Relaxed structures from a DFT study of these cases:
- an O vacancy with added H near the interface of amorphous SiO2 on amorphous InGaZnO4
- an O vacancy near the interface of amorphous SiO2 on amorphous InGaZnO4

They can include metastable forms and reference structures, such as a clean host or a free molecule. Learned potentials proposed many of the starting structures, and made any amorphous part.

A periodic cell (Ga20HIn20O149Si35Zn20, charge +1), relaxed in r2SCAN:
245
Lattice="11 0 0 0 11 0 0 0 26.3236" pbc="T T T"
Si 9.327 10.102 0.108
O 4.733 10.29 0.103
O 7.634 9.992 0.175
O 6.73 1.915 0.422
O 9.78 0.564 0.483
O 1.556 7.484 0.513
Zn 8.842 2.157 0.62
O 4.647 3.773 0.589
Zn 0.47 5.792 0.564
Ga 6.282 0.175 0.708
O 2.155 2.518 0.72
O 2.068 10.427 0.8
In 5.422 5.818 0.927
O 9.566 6.02 1.004
O 6.672 7.48 1.156
O 10.012 9.044 1.163
Zn 3.013 3.901 1.946
In 8.662 7.575 1.908
Ga 0.913 8.753 1.871
In 1.871 1.024 2.169
O 9.066 3.253 2.188
O 1.085 4.763 2.194
O 6.046 10.837 2.475
Zn 4.59 9.429 2.614
O 4.302 5.452 2.675
O 2.684 8.491 2.812
Ga 10.704 3.654 2.861
O 10.951 7.513 3.088
O 0.709 10.282 3.137
O 6.011 2.907 3.161
O 3.492 10.965 3.296
O 0.496 2.078 3.369
O 3.165 2.567 3.407
Zn 7.86 2.539 3.47
Zn 3.659 7.04 3.714
O 8.178 8.592 3.667
Ga 5.556 4.569 3.778
Zn 7.404 10.333 3.809
O 7.018 5.694 3.893
Zn 0.817 5.949 3.873
In 5.012 1.265 3.958
Ga 2.239 9.873 4.127
O 8.561 0.865 4.205
O 5.121 8.292 4.184
O 10.358 4.588 4.486
In 10.638 0.633 4.634
Zn 6.833 7.48 4.799
In 9.977 8.22 4.798
O 2.417 6.196 4.941
Ga 2.503 2.243 5.106
O 6.173 10.968 5.232
In 8.406 5.003 5.347
O 1.741 0.579 5.385
O 4.774 4.656 5.45
O 7.304 3.212 5.567
O 2.634 9.053 5.691
O 10.504 9.898 5.8
O 4.212 1.948 5.88
O 8.608 7.009 5.867
Zn 5.029 9.42 5.866
O 0.219 7.058 6.134
O 1.82 3.604 6.182
Ga 3.121 4.963 6.243
In 7.921 1.25 6.302
O 10.113 1.88 6.292
Zn 10.843 3.684 6.293
Ga 1.943 7.55 6.493
Ga 5.63 3.534 6.702
O 6.183 8.004 6.802
In 1.953 10.518 7.237
O 9.432 4.812 7.28
O 3.17 6.43 7.4
O 6.118 1.846 7.521
Ga 10.003 6.662 7.501
O 4.234 10.198 7.5
O 8.043 10.537 7.546
Ga 4.461 1.028 7.596
O 6.519 4.952 7.663
Zn 9.942 9.9 7.662
Zn 5.268 6.584 7.83
O 3.963 3.94 7.891
Ga 7.467 8.784 7.873
O 2.721 1.291 8.232
O 1.651 8.621 8.188
Zn 10.381 1.698 8.318
O 9.192 8.149 8.301
O 8.495 2.252 8.379
Ga 2.425 3.067 8.534
Ga 7.95 4.067 8.544
O 0.292 10.994 8.476
O 0.584 3.27 8.756
O 0.389 6.156 8.766
Ga 6.861 1.397 9.236
O 4.429 7.632 9.348
In 2.281 6.968 9.407
O 5.04 0.745 9.617
O 6.799 8.972 9.601
In 4.753 9.662 9.602
Ga 10.781 4.684 9.666
O 6.64 3.226 9.855
O 8.939 4.869 9.911
Zn 4.925 4.164 9.954
Zn 0.962 9.638 9.982
O 3.189 3.104 10.313
O 7.671 0.596 10.683
O 3.486 5.678 10.691
O 2.902 10.105 10.706
O 6.25 5.783 10.785
In 8.377 9.557 10.829
In 3.18 1.13 10.948
O 10.338 10.236 10.886
Ga 4.878 6.902 11.037
O 1.415 7.988 11.108
Ga 7.995 5.707 11.332
O 9.793 2.396 11.389
O 0.485 4.936 11.359
In 7.75 2.533 11.585
Zn 2.349 4.332 11.581
O 8.986 7.203 11.701
Ga 10.63 0.817 11.825
O 1.319 1.524 11.948
O 4.766 8.446 12.038
In 0.168 6.883 12.386
O 5.899 2.528 12.511
Zn 10.294 3.865 12.607
O 8.054 4.374 12.636
In 2.712 8.878 12.744
O 7.612 9.438 12.762
O 3.666 1.203 13.026
O 9.949 0.053 13.44
H 4.403 5.787 13.399
O 2.484 4.168 13.5
O 2.151 6.854 13.463
Zn 8.537 7.888 13.546
Ga 5.786 9.164 13.489
O 5.962 0.066 13.569
Si 5.17 1.493 13.567
Zn 7.942 0.135 13.724
O 10.316 5.509 13.733
O 10.41 8.379 13.711
O 1.388 10.132 13.746
In 1.915 2.061 13.95
Si 3.063 5.617 14.035
O 10.862 2.701 14.115
O 8.235 2.016 14.203
Si 10.859 9.867 14.162
In 6.756 3.646 14.338
O 6.695 7.779 14.408
O 4.118 9.197 14.488
O 5.27 2.311 14.93
Si 9.572 2.488 15.049
Si 9.784 5.433 15.243
O 6.27 5.299 15.314
O 9.05 3.985 15.524
O 8.633 6.575 15.453
O 3.271 5.661 15.631
Si 6.979 6.684 15.584
O 10.401 10.003 15.727
O 2.14 2.012 15.928
Si 4.099 9.674 16.062
O 0.037 5.594 16.215
O 9.869 1.526 16.296
O 5.446 10.553 16.264
O 2.789 10.514 16.462
O 7.953 10.797 16.497
Si 9.564 10.979 16.702
O 6.596 7.258 17.034
Si 2.494 0.994 17.099
O 4.428 3.745 17.086
Si 3.539 5.077 17.118
O 4.233 8.433 17.076
Si 6.543 0.178 17.256
O 6.344 1.779 17.427
Si 0.565 5.453 17.723
O 2.062 4.839 17.765
Si 5.231 7.459 17.89
O 3.805 1.398 17.982
Si 4.975 2.509 17.955
O 4.386 6.099 18.055
O 1.282 0.926 18.168
O 9.975 10.707 18.227
O 0.566 6.962 18.314
O 10.535 4.519 18.55
O 6.476 10.52 18.733
Si 10.976 0.686 19.06
O 10.102 2.025 19.319
O 5.752 8.063 19.308
O 5.348 3.058 19.439
O 2.6 8.084 19.621
Si 10.333 3.533 19.814
Si 1.148 7.372 19.752
Si 5.87 9.585 19.899
O 4.341 9.937 20.325
O 3.13 4.033 20.443
O 0.392 0.034 20.465
O 0.167 8.406 20.514
O 1.317 6.024 20.615
O 0.662 3.5 20.72
Si 4.706 3.833 20.686
O 9.09 4.059 20.731
O 5.312 5.326 20.889
Si 3.345 8.794 20.881
Si 1.778 4.57 21.116
O 6.72 9.746 21.257
Si 0.643 9.72 21.351
O 4.081 7.627 21.744
O 2.203 9.53 21.758
O 4.933 2.985 22.044
Si 5.05 6.38 22.086
Si 8.808 3.941 22.317
O 6.508 6.952 22.442
O 7.512 3.032 22.586
O 1.941 4.698 22.711
O 10.831 9.85 22.719
Si 6.743 10.348 22.78
O 6.058 0.811 22.87
O 8.929 8.037 22.863
Si 6.08 2.408 23.016
O 10.149 3.389 23.025
O 8.56 5.397 23.054
O 8.322 10.598 23.097
Si 7.883 6.879 23.241
O 4.404 5.546 23.349
Si 9.443 9.488 23.412
Si 2.949 5.045 23.906
O 6.076 9.36 23.852
O 5.735 2.848 24.542
Si 10.577 3.419 24.59
O 2.387 6.329 24.738
O 0.748 2.331 24.819
O 2.989 3.682 24.799
O 7.609 6.932 24.851
O 9.713 9.46 24.997
O 3.001 0.913 25.136
O 2.838 9.078 25.074
O 10.919 4.913 25.175
Si 2.255 2.36 25.425
O 9.145 3.16 25.35
In 8.72 5.259 25.641
In 6.211 8.45 25.644
Si 2.765 7.569 25.711
Si 3.142 10.464 25.899
Si 5.941 3.22 26.098
O 4.319 7.294 26.203
O 6.874 4.56 26.293

A periodic cell (Ga20HIn20O149Si35Zn20, charge +1), relaxed in r2SCAN:
245
Lattice="11 0 0 0 11 0 0 0 26.3236" pbc="T T T"
Si 9.33 10.101 0.112
O 4.748 10.299 0.063
O 7.637 9.995 0.183
O 6.734 1.912 0.417
O 9.793 0.561 0.485
O 1.551 7.486 0.515
Zn 8.853 2.155 0.568
O 4.655 3.768 0.577
Zn 0.463 5.793 0.566
Ga 6.276 0.173 0.713
O 2.148 2.527 0.711
O 2.093 10.44 0.801
In 5.414 5.816 0.932
O 9.56 6.022 0.999
O 6.668 7.477 1.141
O 10.005 9.037 1.167
Zn 2.998 3.896 1.949
In 8.649 7.572 1.907
Ga 0.894 8.735 1.889
O 9.051 3.248 2.148
In 1.853 1.023 2.165
O 1.06 4.756 2.199
O 6.015 10.823 2.477
O 4.279 5.438 2.672
Zn 4.561 9.42 2.652
O 2.656 8.482 2.835
Ga 10.678 3.643 2.852
O 10.921 7.499 3.097
O 0.685 10.277 3.126
O 5.987 2.885 3.174
O 3.464 10.953 3.321
O 0.457 2.061 3.357
Zn 7.833 2.493 3.384
O 3.133 2.551 3.406
Zn 3.631 7.021 3.725
O 8.14 8.572 3.672
Ga 5.521 4.546 3.791
Zn 7.367 10.312 3.822
O 6.979 5.672 3.895
Zn 0.782 5.93 3.883
In 4.981 1.25 3.98
Ga 2.196 9.877 4.146
O 8.513 0.863 4.194
O 5.089 8.274 4.216
O 10.313 4.566 4.482
In 10.593 0.627 4.631
Zn 6.794 7.451 4.824
In 9.935 8.198 4.803
O 2.379 6.191 4.951
Ga 2.467 2.228 5.11
O 6.138 10.946 5.248
In 8.366 4.964 5.34
O 1.688 0.569 5.39
O 4.72 4.628 5.448
O 7.224 3.215 5.628
O 2.576 9.048 5.71
O 10.475 9.882 5.785
O 4.165 1.908 5.889
O 8.563 6.975 5.862
Zn 4.996 9.392 5.911
O 1.763 3.602 6.149
O 0.173 7.029 6.138
In 7.851 1.25 6.304
O 10.042 1.869 6.29
Zn 10.798 3.664 6.3
Ga 3.078 4.952 6.262
Ga 1.894 7.534 6.486
Ga 5.557 3.53 6.736
O 6.137 7.973 6.849
O 9.376 4.796 7.301
In 1.905 10.498 7.253
O 3.123 6.441 7.407
Ga 9.94 6.652 7.495
O 4.193 10.146 7.545
O 8.015 10.528 7.516
Ga 4.412 0.971 7.611
O 6.044 1.83 7.56
Zn 9.905 9.891 7.648
O 6.414 4.95 7.738
O 3.873 3.922 7.863
Ga 7.434 8.787 7.879
Zn 5.205 6.615 7.965
O 2.673 1.262 8.225
O 1.564 8.61 8.218
Zn 10.304 1.681 8.315
O 9.157 8.147 8.281
O 8.425 2.252 8.403
Ga 2.368 3.034 8.543
O 0.233 10.993 8.484
Ga 7.867 4.059 8.555
O 0.518 3.264 8.729
O 0.287 6.175 8.81
Ga 6.777 1.403 9.271
In 2.225 6.941 9.391
O 4.337 7.594 9.496
Ga 10.673 4.659 9.628
O 6.8 8.971 9.607
O 4.985 0.694 9.662
In 4.753 9.6 9.726
O 6.566 3.228 9.895
O 8.828 4.885 9.932
Zn 4.854 4.197 9.969
Zn 0.926 9.631 9.985
O 3.125 3.039 10.302
O 3.375 5.546 10.536
O 7.628 0.601 10.694
O 2.796 10.085 10.716
In 8.313 9.586 10.877
O 10.312 10.196 10.925
In 3.154 1.098 10.955
O 6.043 5.784 10.975
O 1.437 7.911 11.219
O 0.384 4.927 11.323
Ga 7.819 5.697 11.346
Ga 4.59 6.839 11.32
O 9.764 2.382 11.396
Zn 2.237 4.302 11.524
In 7.726 2.532 11.6
O 8.826 7.216 11.669
Ga 10.61 0.807 11.837
O 4.85 8.674 11.922
O 1.3 1.504 11.972
In 10.898 6.916 12.149
O 5.892 2.501 12.533
Zn 10.24 3.878 12.611
O 8.034 4.387 12.662
In 2.787 8.943 12.71
O 7.66 9.475 12.867
O 3.663 1.136 13.034
O 3.428 6.699 13.001
O 2.548 4.148 13.428
O 9.972 0.062 13.469
H 4.925 4.859 13.531
Ga 5.809 9.184 13.48
O 5.996 0.08 13.634
Si 5.157 1.472 13.584
Zn 8.512 7.88 13.584
O 10.376 5.57 13.691
O 10.411 8.362 13.653
O 1.408 10.063 13.766
Zn 7.964 0.172 13.867
In 1.925 2.071 13.947
Si 3.572 5.339 13.916
O 10.877 2.731 14.092
Si 10.866 9.84 14.147
O 8.241 2.082 14.263
In 6.691 3.665 14.347
O 6.599 7.628 14.297
O 4.143 9.224 14.487
O 5.205 2.317 14.935
Si 9.608 2.547 15.067
Si 9.843 5.51 15.208
O 8.669 6.655 15.379
O 3.469 5.643 15.497
O 9.167 4.057 15.55
O 6.438 5.225 15.557
Si 7.007 6.694 15.579
O 10.404 9.969 15.715
O 2.14 2.057 15.931
Si 4.115 9.707 16.056
O 0.079 5.75 16.182
O 9.93 1.534 16.271
O 5.475 10.56 16.278
O 2.811 10.565 16.431
O 7.983 10.835 16.45
Si 9.602 10.992 16.677
Si 3.637 5.121 17.035
O 6.636 7.424 16.962
Si 2.515 1.033 17.093
O 4.457 3.753 17.074
O 4.218 8.476 17.087
Si 6.58 0.2 17.247
O 6.374 1.8 17.413
O 2.137 4.963 17.644
Si 0.626 5.538 17.676
Si 5.007 2.529 17.949
Si 5.278 7.528 17.853
O 3.831 1.423 17.977
O 4.495 6.129 17.973
O 1.314 0.935 18.172
O 9.995 10.733 18.209
O 0.604 7.022 18.321
O 10.632 4.554 18.496
O 6.545 10.548 18.727
Si 10.992 0.716 19.047
O 10.131 2.07 19.272
O 5.796 8.098 19.285
O 5.386 3.086 19.429
O 2.642 8.122 19.625
Si 10.379 3.579 19.764
Si 1.193 7.409 19.76
Si 5.922 9.615 19.89
O 4.393 9.975 20.311
O 3.154 4.038 20.413
O 0.376 0.068 20.464
O 0.212 8.433 20.533
O 1.368 6.047 20.6
O 0.691 3.526 20.693
Si 4.73 3.86 20.672
O 9.136 4.109 20.682
O 5.307 5.365 20.876
Si 3.384 8.848 20.877
Si 1.812 4.587 21.098
O 6.766 9.769 21.251
Si 0.671 9.762 21.355
O 2.242 9.605 21.736
O 4.107 7.678 21.751
O 4.962 3.019 22.032
Si 5.062 6.416 22.082
Si 8.84 3.979 22.268
O 6.527 6.978 22.426
O 7.543 3.066 22.532
O 1.973 4.708 22.693
O 10.868 9.871 22.731
O 6.097 0.841 22.849
Si 6.783 10.376 22.774
O 8.949 8.066 22.853
Si 6.119 2.439 22.993
O 10.174 3.423 22.991
O 8.585 5.429 23.012
O 8.361 10.63 23.093
Si 7.903 6.903 23.223
O 4.418 5.58 23.345
Si 9.472 9.51 23.412
O 6.117 9.386 23.843
Si 2.966 5.062 23.9
O 5.785 2.878 24.522
Si 10.585 3.441 24.56
O 2.389 6.34 24.732
O 0.756 2.355 24.798
O 3.003 3.697 24.791
O 7.62 6.94 24.832
O 9.723 9.466 24.999
O 3.002 0.927 25.125
O 2.834 9.086 25.072
O 10.916 4.929 25.165
O 9.146 3.169 25.307
Si 2.26 2.376 25.416
In 8.719 5.268 25.63
In 6.211 8.458 25.633
Si 2.761 7.578 25.711
Si 3.15 10.477 25.889
Si 5.956 3.225 26.09
O 4.315 7.3 26.205
O 6.885 4.565 26.307

A periodic cell (Ga20HIn20O149Si35Zn20, charge +3), relaxed in r2SCAN:
245
Lattice="11 0 0 0 11 0 0 0 26.3236" pbc="T T T"
Si 9.307 10.125 0.127
O 7.612 10.005 0.191
O 4.683 10.27 0.216
O 6.734 1.929 0.382
O 1.558 7.486 0.496
O 9.762 0.566 0.578
Zn 8.822 2.162 0.649
O 4.673 3.766 0.628
Zn 0.477 5.805 0.566
Ga 6.269 0.202 0.699
O 2.146 2.525 0.762
O 1.99 10.418 0.787
In 5.429 5.815 0.882
O 9.569 5.994 1.039
O 6.684 7.467 1.146
O 10.005 9.033 1.139
Ga 0.894 8.79 1.819
Zn 3.025 3.926 1.937
In 8.667 7.572 1.908
In 1.818 1.032 2.159
O 9.09 3.25 2.221
O 1.093 4.783 2.204
Zn 4.548 9.496 2.483
O 6.042 10.913 2.474
O 4.312 5.492 2.65
O 2.643 8.526 2.769
Ga 10.716 3.683 2.878
O 10.934 7.553 3.083
O 0.673 10.322 3.134
O 6.037 2.952 3.175
O 3.458 0.007 3.251
O 3.202 2.625 3.403
O 0.56 2.147 3.467
Zn 7.869 2.557 3.486
Zn 3.651 7.086 3.632
Ga 5.557 4.614 3.75
O 8.177 8.614 3.669
Zn 0.812 5.993 3.825
Zn 7.383 10.355 3.778
In 4.989 1.309 3.91
O 7.022 5.74 3.894
O 5.095 8.363 4.083
Ga 2.228 9.888 4.082
O 8.566 0.868 4.205
O 10.354 4.632 4.501
In 10.633 0.644 4.633
Zn 6.789 7.531 4.72
In 9.977 8.251 4.796
O 2.416 6.231 4.893
Ga 2.453 2.273 5.044
O 6.155 0.017 5.209
In 8.401 5.061 5.341
O 1.742 0.6 5.373
O 4.782 4.71 5.435
O 7.325 3.252 5.589
O 2.632 9.073 5.647
O 4.181 2 5.846
Zn 4.995 9.458 5.768
O 10.547 9.908 5.825
O 8.619 7.061 5.923
O 0.222 7.072 6.142
O 1.822 3.611 6.215
Ga 3.105 4.981 6.161
In 7.898 1.251 6.266
O 10.104 1.889 6.297
Zn 10.822 3.695 6.261
Ga 1.953 7.564 6.429
Ga 5.621 3.547 6.655
O 6.148 8.021 6.704
In 1.912 10.529 7.185
O 9.425 4.84 7.301
O 3.158 6.421 7.353
O 4.216 10.214 7.427
Ga 4.429 1.045 7.495
O 6.095 1.849 7.47
Ga 9.991 6.705 7.491
O 8.02 10.532 7.517
O 6.506 4.977 7.637
Zn 5.255 6.578 7.707
Zn 9.916 9.928 7.656
Ga 7.455 8.76 7.771
O 3.981 3.935 7.889
O 2.714 1.285 8.233
O 1.692 8.631 8.156
Zn 10.364 1.706 8.303
O 9.169 8.178 8.342
O 8.472 2.247 8.375
Ga 2.394 3.076 8.441
O 0.282 0 8.489
Ga 7.943 4.069 8.456
O 0.563 3.282 8.725
O 0.352 6.207 8.821
Ga 6.806 1.387 9.168
In 2.323 6.949 9.333
O 4.467 7.591 9.286
O 6.754 8.936 9.507
In 4.724 9.649 9.469
O 5.031 0.732 9.571
Ga 10.772 4.681 9.626
O 6.598 3.238 9.787
Zn 4.853 4.116 9.827
O 8.924 4.734 9.93
Zn 0.99 9.611 9.885
O 3.103 3.118 10.274
O 7.673 0.592 10.603
In 8.339 9.579 10.65
O 3.532 5.664 10.654
O 2.945 10.077 10.667
In 3.184 1.12 10.808
O 10.334 10.07 10.859
O 6.288 5.733 10.997
Ga 4.934 6.889 10.962
O 1.481 7.995 11.029
O 9.893 2.258 11.296
Ga 8.049 5.638 11.323
In 7.884 2.574 11.351
O 0.428 4.936 11.374
Zn 2.397 4.387 11.574
O 9.058 7.09 11.719
Ga 10.665 0.654 11.762
O 1.356 1.315 11.921
O 4.735 8.354 12.052
In 0.131 6.954 12.185
O 6.12 2.536 12.44
Zn 10.437 3.697 12.522
O 7.56 9.37 12.613
O 8.354 4.329 12.664
In 2.716 8.873 12.672
O 3.769 1.331 12.885
O 2.029 6.809 13.35
Zn 8.514 7.913 13.448
Ga 5.771 9.183 13.398
O 9.953 10.937 13.385
O 6.01 0.09 13.482
Zn 7.972 0.106 13.53
Si 5.268 1.547 13.458
O 2.268 4.109 13.47
O 10.395 8.266 13.713
O 1.374 10.029 13.786
In 1.962 1.902 13.87
O 10.917 2.589 14.035
O 8.333 1.898 14.236
In 6.998 3.54 14.187
O 0.069 5.42 14.178
Si 1.846 5.479 14.248
Si 10.834 9.767 14.167
O 6.681 7.746 14.381
O 4.134 9.33 14.402
O 5.37 2.403 14.81
Si 9.682 2.369 15.03
O 6.248 5.208 15.246
O 8.609 6.372 15.204
Si 9.908 5.365 15.363
O 9.186 3.904 15.464
Si 7.007 6.676 15.532
O 2.689 5.59 15.626
O 10.293 9.902 15.702
O 2.125 2.074 15.849
H 5.59 4.824 15.89
Si 4.144 9.809 15.977
O 5.47 10.708 16.199
O 10.006 1.447 16.288
O 2.828 10.613 16.431
O 10.79 5.749 16.593
O 7.962 10.878 16.624
Si 9.581 10.93 16.734
O 4.409 3.943 16.902
O 4.328 8.52 16.914
O 6.565 7.077 17.003
Si 2.482 1.089 17.057
Si 3.28 5.129 17.09
Si 6.52 0.308 17.266
O 6.321 1.927 17.37
Si 5.177 7.501 17.81
O 3.776 1.603 17.903
Si 4.953 2.689 17.855
O 1.935 4.78 17.916
O 4.178 6.229 17.874
Si 0.454 5.461 18.019
O 1.292 1.003 18.134
O 10.079 10.63 18.224
O 0.543 6.965 18.573
O 6.34 10.655 18.735
O 10.444 4.47 18.753
Si 0.036 0.646 19.068
O 5.72 8.131 19.193
O 5.308 3.314 19.298
O 10.092 1.927 19.377
O 2.604 8.005 19.84
Si 5.806 9.634 19.872
Si 10.29 3.41 19.96
Si 1.142 7.334 20.013
O 4.284 9.944 20.336
O 0.542 10.981 20.428
O 3.091 4.003 20.463
Si 4.684 3.926 20.651
O 0.647 3.385 20.822
O 9.028 3.918 20.838
O 1.251 5.937 20.798
O 0.186 8.383 20.767
O 5.205 5.447 20.87
Si 3.356 8.821 21.031
Si 1.754 4.467 21.217
O 6.673 9.73 21.225
Si 0.686 9.765 21.466
O 5.024 3.029 21.942
O 4.16 7.724 21.913
O 2.233 9.573 21.915
Si 5.069 6.414 22.16
Si 8.806 3.909 22.434
O 6.564 6.905 22.474
O 5.999 0.81 22.802
O 7.514 3.031 22.78
O 1.98 4.556 22.797
O 10.802 10.027 22.762
Si 6.697 10.349 22.752
O 8.965 8.08 22.864
Si 6.047 2.398 23.017
O 10.17 3.366 23.091
O 8.627 5.409 23.104
O 8.269 10.621 23.063
Si 7.949 6.898 23.263
O 4.429 5.521 23.384
Si 9.421 9.556 23.412
O 6.045 9.38 23.854
Si 2.974 5.028 23.957
O 5.597 2.781 24.532
Si 10.614 3.417 24.648
O 2.392 6.351 24.703
O 0.778 2.321 24.856
O 3.013 3.711 24.91
O 7.68 6.98 24.871
O 9.678 9.537 24.997
O 2.839 9.09 25.075
O 3.028 0.921 25.189
O 10.956 4.919 25.2
O 9.185 3.172 25.414
Si 2.275 2.365 25.47
In 6.238 8.447 25.634
In 8.736 5.263 25.655
Si 2.768 7.575 25.694
Si 3.114 10.459 25.926
Si 5.913 3.215 26.056
O 6.838 4.571 26.159
O 4.325 7.3 26.183

A periodic cell (Ga20HIn20O149Si35Zn20, charge +3), relaxed in r2SCAN:
245
Lattice="11 0 0 0 11 0 0 0 26.3236" pbc="T T T"
Si 9.372 10.09 0.139
O 7.704 10.076 0.234
O 4.71 10.243 0.217
O 6.78 1.895 0.395
Zn 8.81 2.114 0.523
Zn 0.524 5.752 0.52
O 1.657 7.398 0.501
O 9.956 0.548 0.603
Ga 6.27 0.172 0.736
O 2.05 2.38 0.74
O 4.686 3.679 0.682
O 1.944 10.294 0.707
In 5.484 5.792 0.961
O 9.614 5.973 0.994
O 6.752 7.465 1.118
O 10.076 9.002 1.117
In 0.892 0.838 1.621
Ga 0.999 8.666 1.844
Zn 2.987 3.714 1.934
In 8.722 7.545 1.894
O 9.141 3.225 2.063
O 1.131 4.739 2.153
O 6.099 10.946 2.514
Zn 4.568 9.593 2.606
O 4.346 5.544 2.671
Ga 10.74 3.673 2.806
O 2.7 8.602 2.79
O 10.976 7.484 3.04
O 0.607 10.268 3.101
O 3.521 0.127 3.294
O 0.5 2.061 3.278
Zn 7.934 2.479 3.292
O 6.142 2.968 3.306
Zn 3.705 7.144 3.638
O 8.234 8.657 3.609
O 3.427 3.023 3.663
Ga 5.474 4.595 3.819
O 6.995 5.72 3.83
Zn 0.866 5.94 3.812
Zn 7.42 10.373 3.84
In 5.024 1.36 3.981
Ga 2.232 10.085 4.035
O 5.16 8.401 4.138
O 8.579 0.931 4.22
O 10.396 4.557 4.445
In 10.633 0.714 4.699
Zn 6.858 7.531 4.711
In 10.031 8.286 4.734
O 2.452 6.259 4.867
Ga 2.553 2.305 5.075
In 8.439 5.042 5.191
O 6.215 0.067 5.268
O 1.714 0.694 5.362
O 4.867 4.838 5.567
O 2.606 9.166 5.593
O 8.642 7.041 5.766
Zn 5.033 9.504 5.813
O 10.599 9.926 5.794
O 4.216 1.987 5.939
O 7.32 3.388 5.894
Ga 3.118 5.029 6.149
O 0.248 7.079 6.063
In 7.839 1.316 6.339
O 1.839 3.635 6.261
Zn 10.835 3.688 6.307
O 10.049 1.914 6.355
Ga 1.96 7.636 6.383
O 6.206 8.073 6.729
Ga 5.619 3.639 6.825
O 9.439 4.881 7.179
In 1.919 10.559 7.175
O 3.174 6.491 7.322
Ga 10.023 6.709 7.418
O 4.228 10.236 7.471
O 8.102 10.56 7.492
Ga 4.444 1.068 7.603
O 6.077 1.931 7.641
Zn 9.96 9.901 7.628
Zn 5.211 6.686 7.653
Ga 7.479 8.835 7.82
O 3.933 3.963 7.903
O 6.431 5.049 7.987
O 1.65 8.657 8.108
O 2.675 1.303 8.242
O 9.187 8.15 8.246
Ga 2.303 3.101 8.345
Ga 8.059 4.14 8.346
Zn 10.277 1.682 8.387
O 0.278 0.018 8.481
O 8.418 2.317 8.494
O 0.474 3.285 8.666
O 0.439 6.178 8.708
In 2.321 7.004 9.304
O 4.434 7.66 9.287
Ga 6.751 1.588 9.402
O 6.768 9.057 9.539
In 4.724 9.717 9.546
O 4.949 0.806 9.639
Ga 10.821 4.722 9.613
Zn 4.711 4.011 9.81
O 8.983 4.944 9.765
H 6.527 5.744 9.754
Zn 0.913 9.639 9.904
O 6.476 3.323 10.124
O 2.934 3.159 10.215
O 2.869 10.093 10.648
In 2.992 1.151 10.723
O 3.645 5.628 10.677
O 6.55 6.12 10.667
O 7.504 0.711 10.847
In 8.255 9.729 10.799
O 10.26 10.188 10.841
Ga 4.901 6.947 10.945
O 1.475 8.008 11.013
O 9.67 2.324 11.335
Ga 8.286 5.708 11.298
O 0.448 4.976 11.354
Zn 2.389 4.406 11.597
O 9.147 7.235 11.708
Ga 10.52 0.772 11.773
In 7.662 2.685 11.812
O 1.211 1.445 11.871
O 4.76 8.416 11.999
In 0.179 6.975 12.25
Zn 10.389 3.739 12.503
O 8.486 4.484 12.607
In 2.712 8.96 12.658
O 3.622 1.178 12.759
O 7.61 9.397 12.764
O 5.932 2.64 12.93
O 2.109 6.806 13.331
O 9.872 0.005 13.413
Ga 5.796 9.112 13.434
O 5.947 0.043 13.458
Si 5.032 1.392 13.509
O 2.271 4.081 13.479
Zn 8.572 7.894 13.521
Zn 7.902 0.165 13.707
O 10.473 8.347 13.728
O 1.359 10.194 13.728
In 1.863 1.841 13.868
O 10.793 2.581 14.02
O 0.127 5.46 14.167
Si 1.901 5.477 14.246
Si 10.832 9.867 14.156
O 6.63 7.608 14.258
O 8.147 2.032 14.445
O 4.11 9.278 14.381
O 4.747 1.904 15.001
Si 9.607 2.48 15.101
In 6.379 3.136 15.1
O 6.336 5.096 15.145
O 8.68 6.457 15.129
Si 9.957 5.449 15.36
Si 6.997 6.508 15.399
O 9.308 3.997 15.624
O 2.754 5.565 15.617
O 10.356 9.989 15.712
O 1.968 1.942 15.865
Si 4.115 9.692 15.974
O 5.487 10.52 16.237
O 9.944 1.509 16.333
O 2.805 10.501 16.418
O 7.952 10.881 16.542
O 10.866 5.921 16.558
Si 9.577 10.975 16.73
O 6.623 7.074 16.864
O 4.273 8.376 16.871
Si 2.427 0.966 17.042
O 4.289 3.781 16.966
Si 3.334 5.104 17.085
Si 6.516 0.237 17.232
O 6.246 1.898 17.232
Si 5.268 7.426 17.712
O 3.735 1.424 17.924
Si 4.845 2.569 17.899
O 1.961 4.876 17.924
O 4.319 6.12 17.876
Si 0.456 5.497 17.981
O 1.264 0.864 18.15
O 9.983 10.631 18.241
O 10.457 4.422 18.627
O 0.441 6.93 18.696
O 6.398 10.71 18.749
Si 10.992 0.597 19.085
O 5.815 8.134 19.075
O 5.305 3.124 19.339
O 10.094 1.913 19.38
O 2.586 7.997 19.798
Si 5.861 9.601 19.817
Si 10.307 3.42 19.881
Si 1.147 7.307 20.071
O 4.332 9.891 20.261
O 3.129 3.982 20.459
O 0.48 10.947 20.461
O 0.665 3.417 20.742
Si 4.714 3.844 20.661
O 9.053 3.95 20.771
O 5.297 5.348 20.854
O 1.35 5.953 20.908
O 0.216 8.351 20.859
Si 3.393 8.786 20.966
Si 1.79 4.441 21.215
O 6.696 9.693 21.198
Si 0.738 9.748 21.494
O 4.199 7.661 21.822
O 2.309 9.578 21.871
O 5.012 2.97 21.98
Si 5.106 6.356 22.111
Si 8.829 3.906 22.365
O 6.587 6.876 22.464
O 7.532 3.034 22.719
Si 6.766 10.323 22.717
O 6.066 0.781 22.812
O 2.008 4.418 22.807
O 10.902 9.994 22.831
O 9.002 8.064 22.878
Si 6.087 2.371 23.02
O 10.197 3.344 23.01
O 8.348 10.609 22.977
O 8.664 5.392 23.069
Si 7.979 6.875 23.245
O 4.439 5.47 23.331
Si 9.477 9.545 23.393
Si 3.007 4.955 23.939
O 6.162 9.357 23.854
O 5.663 2.756 24.548
Si 10.638 3.381 24.563
O 2.428 6.282 24.685
O 0.794 2.272 24.794
O 3.047 3.656 24.936
O 7.712 6.932 24.855
O 9.694 9.576 24.987
O 2.928 9.015 25.061
O 3.031 0.855 25.173
O 10.965 4.865 25.163
O 9.197 3.11 25.31
Si 2.285 2.305 25.445
In 8.752 5.214 25.636
In 6.274 8.405 25.623
Si 2.847 7.496 25.675
Si 3.143 10.395 25.917
Si 5.926 3.182 26.085
O 4.407 7.211 26.134
O 6.856 4.534 26.209
